Relaxed crystal structures

MgCdSi2P4 (I-42m), relaxed in r2SCAN:
{"group": "I-42m", "cell": {"a": 5.308, "c": 11.877}, "sites": [["Mg", "2a", 0, 0, 0], ["Cd", "2b", 0, 0, 0.5], ["Si", "4d", 0, 0.5, 0.25], ["P", "8i", 0.2459, 0.2459, 0.1405]]}
